Relaxed crystal structures

Zr2Co4SnGe (R-3m), relaxed in r2SCAN:
{"group": "R-3m", "cell": {"a": 4.349, "c": 21.325}, "sites": [["Sn", "3a", 0, 0, 0], ["Ge", "3b", 0, 0, 0.5], ["Co", "6c", 0, 0, 0.1271], ["Zr", "6c", 0, 0, 0.2479], ["Co", "6c", 0, 0, 0.378]]}

Zr2MnCo4Sn (R-3m), relaxed in r2SCAN:
{"group": "R-3m", "cell": {"a": 4.356, "c": 21.525}, "sites": [["Sn", "3a", 0, 0, 0], ["Mn", "3b", 0, 0, 0.5], ["Co", "6c", 0, 0, 0.1277], ["Zr", "6c", 0, 0, 0.2483], ["Co", "6c", 0, 0, 0.3785]]}

ZrCoRhSn (F-43m), relaxed in r2SCAN:
{"group": "F-43m", "cell": {"a": 6.411}, "sites": [["Zr", "4a", 0, 0, 0], ["Sn", "4b", 0.5, 0.5, 0.5], ["Co", "4c", 0.25, 0.25, 0.25], ["Rh", "4d", 0.75, 0.75, 0.75]]}

ZrCoNiGa (F-43m), relaxed in r2SCAN:
{"group": "F-43m", "cell": {"a": 6.084}, "sites": [["Zr", "4a", 0, 0, 0], ["Ga", "4b", 0.5, 0.5, 0.5], ["Co", "4c", 0.25, 0.25, 0.25], ["Ni", "4d", 0.75, 0.75, 0.75]]}
